Relaxed crystal structures

La5Ru2Bi (I4/mcm), relaxed in r2SCAN:
{"group": "I4/mcm", "cell": {"a": 8.301, "c": 14.064}, "sites": [["La", "4c", 0, 0, 0], ["La", "16l", 0.1546, 0.6546, 0.1302], ["Ru", "8h", 0.3049, 0.8049, 0], ["Bi", "4a", 0, 0, 0.25]]}

La9Co2Bi9 (I4/mmm), relaxed in r2SCAN:
{"group": "I4/mmm", "cell": {"a": 14.243, "c": 6.67}, "sites": [["La", "2a", 0, 0, 0], ["La", "8i", 0.3242, 0, 0], ["La", "8h", 0.3325, 0.3325, 0], ["Bi", "2b", 0, 0, 0.5], ["Bi", "8j", 0.1598, 0.5, 0], ["Bi", "8h", 0.167, 0.167, 0], ["Co", "4d", 0, 0.5, 0.25]]}

La9Co2Bi9 (I4/mmm), relaxed in PBEsol:
{"group": "I4/mmm", "cell": {"a": 14.021, "c": 6.549}, "sites": [["La", "2a", 0, 0, 0], ["La", "8i", 0.3265, 0, 0], ["La", "8h", 0.3326, 0.3326, 0], ["Bi", "2b", 0, 0, 0.5], ["Bi", "8j", 0.1591, 0.5, 0], ["Bi", "8h", 0.1674, 0.1674, 0], ["Co", "4d", 0, 0.5, 0.25]]}

La10CoPdBi10 (P-4), relaxed in r2SCAN:
{"group": "P-4", "cell": {"a": 10.625, "c": 6.717}, "sites": [["Co", "1a", 0, 0, 0], ["Pd", "1d", 0.5, 0.5, 0.5], ["La", "4h", 0.2075, 0.8963, 0.2666], ["La", "4h", 0.6022, 0.7055, 0.2397], ["La", "2g", 0, 0.5, 0.2457], ["Bi", "4h", 0.1952, 0.9046, 0.765], ["Bi", "4h", 0.5978, 0.7014, 0.7448], ["Bi", "2g", 0, 0.5, 0.7457]]}

La13CoPdBi10Te3 (R3), relaxed in r2SCAN:
{"group": "R3", "cell": {"a": 16.955, "c": 11.635}, "sites": [["Co", "3a", 0, 0, 0.2486], ["Pd", "3a", 0, 0, 0.7471], ["La", "3a", 0, 0, -0.0009], ["La", "9b", 0.2261, 0.92, 0.0021], ["La", "9b", 0.7704, 0.0754, 0.0002], ["La", "9b", 0.4643, 0.8506, 0.0032], ["La", "9b", 0.5371, 0.1502, 0.995], ["Bi", "3a", 0, 0, 0.4934], ["Te", "9b", 0.2354, 0.9248, 0.5016], ["Bi", "9b", 0.7669, 0.0756, 0.4999], ["Bi", "9b", 0.4637, 0.8501, 0.4964], ["Bi", "9b", 0.5394, 0.1555, 0.5045]]}

La11CoNiSb10Te (P1), relaxed in r2SCAN:
{"group": "P1", "cell": {"a": 8.054, "b": 8.058, "c": 12.316, "alpha": 83.77, "beta": 89.94, "gamma": 99.63}, "sites": [["Co", "1a", -0.0005, -0.0012, -0.0006], ["Ni", "1a", 0.2731, 0.6382, 0.4534], ["La", "1a", 0.0301, 0.139, 0.215], ["La", "1a", 0.2132, 0.2386, 0.8292], ["La", "1a", 0.6399, 0.9534, 0.9278], ["La", "1a", 0.1193, 0.6619, 0.0256], ["La", "1a", 0.2966, 0.7763, 0.6663], ["La", "1a", 0.4788, 0.8652, 0.2884], ["La", "1a", 0.9233, 0.5978, 0.3829], ["La", "1a", 0.387, 0.3109, 0.4795], ["La", "1a", 0.8457, 0.0408, 0.5725], ["La", "1a", 0.7535, 0.5013, 0.7476], ["La", "1a", 0.5673, 0.4095, 0.1098], ["Sb", "1a", 0.9768, 0.8672, 0.8047], ["Sb", "1a", 0.802, 0.7798, 0.15], ["Sb", "1a", 0.3248, 0.0469, 0.0641], ["Sb", "1a", 0.8876, 0.3017, 0.9789], ["Sb", "1a", 0.255, 0.5023, 0.2597], ["Sb", "1a", 0.0714, 0.4197, 0.6031], ["Sb", "1a", 0.6011, 0.6834, 0.5196], ["Sb", "1a", 0.1642, 0.941, 0.4355], ["Sb", "1a", 0.4382, 0.586, 0.8866], ["Te", "1a", 0.7051, 0.2264, 0.3412], ["Sb", "1a", 0.5316, 0.1404, 0.7007]]}

La12CoNiSb10Te2 (Pmm2), relaxed in r2SCAN:
{"group": "Pmm2", "cell": {"a": 9.296, "b": 13.974, "c": 6.546}, "sites": [["Co", "1a", 0, 0, 0.0036], ["Ni", "1a", 0, 0, 0.4918], ["La", "2e", 0.2622, 0, 0.2568], ["La", "4i", 0.247, 0.3375, 0.2497], ["La", "2g", 0, 0.1785, 0.7454], ["La", "2h", 0.5, 0.1682, 0.752], ["La", "1b", 0, 0.5, 0.75], ["La", "1d", 0.5, 0.5, 0.7498], ["Sb", "2e", 0.2382, 0, 0.7524], ["Sb", "4i", 0.255, 0.3346, 0.75], ["Sb", "2g", 0, 0.1586, 0.249], ["Te", "2h", 0.5, 0.1728, 0.2515], ["Sb", "1b", 0, 0.5, 0.25], ["Sb", "1d", 0.5, 0.5, 0.2502]]}

La10ThCoNiSb11 (P1), relaxed in r2SCAN:
{"group": "P1", "cell": {"a": 8.047, "b": 8.049, "c": 12.279, "alpha": 83.58, "beta": 89.86, "gamma": 99.72}, "sites": [["Co", "1a", 0.0143, 0.0143, 0.9826], ["Ni", "1a", 0.2722, 0.6361, 0.4559], ["La", "1a", 0.0256, 0.1392, 0.2123], ["Th", "1a", 0.2077, 0.2348, 0.8349], ["La", "1a", 0.6421, 0.9528, 0.9315], ["La", "1a", 0.1174, 0.6681, 0.0281], ["La", "1a", 0.2955, 0.7773, 0.6662], ["La", "1a", 0.4819, 0.8695, 0.2897], ["La", "1a", 0.9199, 0.5926, 0.3833], ["La", "1a", 0.3895, 0.3078, 0.4776], ["La", "1a", 0.8406, 0.0442, 0.568], ["La", "1a", 0.752, 0.5011, 0.748], ["La", "1a", 0.5704, 0.4095, 0.1151], ["Sb", "1a", 0.9754, 0.8697, 0.8017], ["Sb", "1a", 0.8046, 0.783, 0.1487], ["Sb", "1a", 0.326, 0.0492, 0.0637], ["Sb", "1a", 0.8889, 0.3059, 0.9768], ["Sb", "1a", 0.2542, 0.5046, 0.2604], ["Sb", "1a", 0.0733, 0.417, 0.6076], ["Sb", "1a", 0.5988, 0.682, 0.5215], ["Sb", "1a", 0.1613, 0.9385, 0.4352], ["Sb", "1a", 0.4341, 0.5829, 0.8881], ["Sb", "1a", 0.7059, 0.2263, 0.3409], ["Sb", "1a", 0.5248, 0.141, 0.7058]]}
